Relaxed point defects in Ba2InSbO6 (Fm-3m)

Each is one defect in a periodic cell, named by the atoms that it adds and removes. Nearby atoms may have rearranged, and its site needn't be the most stable one. Unless it was free, the lattice is the bulk crystal's, which may come from another functional.

One interstitial He atom (Ba4HeIn2O12Sb2), relaxed in r2SCAN with the lattice free:
21
Lattice="-4.2036 0.0169 4.1639 4.2035 0.0168 4.1637 0 8.3108 0.0337" pbc="T T T"
Sb 0.022 4.149 0.041
O 0.021 2.139 0.136
O 0.024 6.134 0.119
Ba -1.88 2.058 2.115
Ba 1.925 2.058 2.115
O 0.023 4.127 2.055
Ba -2.067 6.213 2.131
Ba 2.111 6.213 2.131
O 0.022 8.298 2.207
O 0.024 1.975 4.094
O 0.021 6.29 4.141
O -2.172 4.137 4.214
In 0.022 4.15 4.239
O 2.217 4.14 4.215
In -4.181 8.292 4.187
O -1.987 8.305 4.211
Sb 0.022 8.275 4.221
O 2.031 8.302 4.212
O 0.022 8.162 6.206
He 0.022 2.067 6.278
O 0.022 4.289 6.384

One interstitial H atom (Ba16HIn8O48Sb8), relaxed in r2SCAN with the lattice free:
81
Lattice="8.3382 -0.008 -8.3128 0 -8.3397 8.3048 -8.3381 -0.008 -8.3128" pbc="T T T"
O 0.002 -2.015 -12.55
In 0.002 -4.152 -12.488
O -1.996 -0.019 -12.479
Sb 0.002 -0.03 -12.477
O 1.999 -0.019 -12.479
O 0.002 -0.095 -10.484
Ba -2.067 -2.092 -10.399
Ba 2.07 -2.092 -10.399
O 0.002 -4.116 -10.323
O 0.002 -6.187 -8.395
In -4.158 -4.179 -8.315
O -1.999 -4.184 -8.319
Sb 0.002 -4.178 -8.326
O 2.002 -4.184 -8.319
In 4.161 -4.179 -8.315
O 0.002 -2.174 -8.258
O -4.141 -2.002 -8.34
O 4.144 -2.002 -8.34
Ba -2.096 -6.281 -6.261
Ba 2.099 -6.281 -6.261
O 0.002 -4.225 -6.324
Ba -2.11 -2.09 -6.257
Ba 2.113 -2.09 -6.257
O -4.163 -0.026 -6.315
O 4.166 -0.026 -6.315
O 0.002 -8.276 -6.164
O -4.171 -4.141 -6.167
O 4.174 -4.141 -6.167
Ba -6.25 -2.084 -6.239
Ba 6.254 -2.084 -6.239
In -4.165 -8.341 -4.17
In 4.168 -8.341 -4.17
O -4.175 -6.175 -4.195
O 4.178 -6.175 -4.195
In 0.002 -4.31 -4.195
O -6.168 -4.164 -4.169
Sb -4.165 -4.171 -4.168
O -2.159 -4.176 -4.169
O 2.162 -4.176 -4.169
Sb 4.168 -4.171 -4.168
O 6.171 -4.164 -4.169
O 0.002 -2.057 -4.184
O 0.002 -6.388 -4.078
O -4.151 -2.165 -4.129
O 4.154 -2.165 -4.129
H 0.002 -2.166 -3.223
O -4.174 -4.198 -2.163
O 4.177 -4.198 -2.163
O 0.002 -0.158 -2.185
Ba -2.101 -6.265 -2.085
Ba 2.104 -6.265 -2.085
Ba -6.23 -6.233 -2.078
Ba 6.233 -6.233 -2.078
O 0.002 -3.955 -2.052
O -4.151 -8.31 -2.007
O 4.154 -8.31 -2.007
Ba -2.234 -2.076 -2.008
Ba 2.237 -2.076 -2.008
O 0.002 -6.148 -0.133
O -6.158 -8.343 -0.021
Sb -4.153 -8.33 -0.004
O -2.155 -8.324 0.001
In 0.002 -8.336 -0.021
O 2.158 -8.324 0.001
Sb 4.156 -8.33 -0.004
O 6.161 -8.343 -0.021
O -4.164 -6.331 0.021
O 4.167 -6.331 0.021
O -2.007 -4.152 -0.031
O 2.01 -4.152 -0.031
Sb 0.002 -4.14 -0.032
In 0.002 0 -0.014
O 0.002 -2.148 0.091
O 0.002 -4.247 1.974
Ba -2.096 -6.223 2.05
Ba 2.099 -6.223 2.05
O 0.002 -8.328 2.157
O -1.992 -8.339 4.144
O 1.995 -8.339 4.144
Sb 0.002 -8.225 4.141
O 0.002 -6.273 4.218

One interstitial Cl atom (Ba16ClIn8O48Sb8, net moment 1 μB), relaxed in r2SCAN with the lattice free:
81
Lattice="-8.3985 0.0001 8.3147 0.0223 8.3259 8.337 -0.0223 8.3258 -8.3369" pbc="T T T"
O -0.037 8.333 -6.189
In -4.187 8.332 -4.176
O -1.974 8.332 -4.188
Ba -2.071 6.21 -2.2
Ba -2.071 10.455 -2.2
O -4.059 8.332 -2.036
O -6.443 8.332 -0.839
O -1.984 4.267 -0.052
Sb -4.641 8.332 -0.106
O -1.984 12.398 -0.052
O 0 2.213 -0.018
In -4.175 4.196 -0.039
O -4.34 6.379 -0.035
Cl -2.068 8.332 -0.041
O -4.34 10.286 -0.035
In -4.175 12.469 -0.039
O 0 14.452 -0.018
O -5.694 8.332 1.518
Ba -2.046 2.075 2.048
O 0.003 4.201 1.98
O 0.003 12.464 1.98
Ba -2.046 14.59 2.047
O -4.147 4.167 2.132
Ba -6.35 6.04 2.112
Ba -2.055 6.192 2.142
O -3.697 8.332 2.099
Ba -2.055 10.473 2.142
Ba -6.35 10.625 2.112
O -4.147 12.497 2.132
O -1.938 8.332 4.047
O -4.153 2.168 4.11
O -6.175 4.144 4.12
In -8.388 4.163 4.125
Sb -4.157 4.159 4.139
O -8.374 6.318 4.123
Sb -8.349 8.333 4.122
In -4.176 8.333 4.128
O -8.374 10.347 4.123
O -6.175 12.52 4.12
Sb -4.157 12.506 4.139
O -4.153 14.497 4.11
O -2.151 4.162 4.156
O -4.17 6.14 4.175
O -4.17 10.525 4.175
O -2.151 12.503 4.155
O -6.352 8.333 4.26
Ba -6.324 2.182 6.126
O -4.175 4.132 6.139
O -8.357 8.332 6.123
O -0.211 8.332 6.102
O -4.175 12.533 6.139
Ba -6.324 14.483 6.126
Ba -6.225 6.237 6.192
Ba -2.045 6.262 6.223
Ba -6.225 10.428 6.192
Ba -2.045 10.403 6.223
O -8.354 4.194 6.282
O -4.04 8.333 6.295
O -8.354 12.471 6.282
O -6.033 8.333 8.238
In -8.356 0.007 8.275
Sb -8.366 4.205 8.286
O -6.345 4.203 8.313
O -8.282 6.189 8.287
O -4.085 6.327 8.299
In -8.068 8.333 8.284
Sb -4.064 8.333 8.302
O -4.085 10.338 8.299
O -8.283 10.476 8.287
Sb -8.366 12.46 8.286
O -6.346 12.461 8.313
O -2.09 8.333 8.369
O -4.153 8.333 10.31
Ba -6.214 6.257 10.398
Ba -6.214 10.409 10.398
O -8.208 8.333 10.454
O -8.343 6.316 12.444
O -8.343 10.349 12.444
In -8.366 4.175 12.462
Sb -8.356 8.333 12.456
O -6.343 8.333 12.532
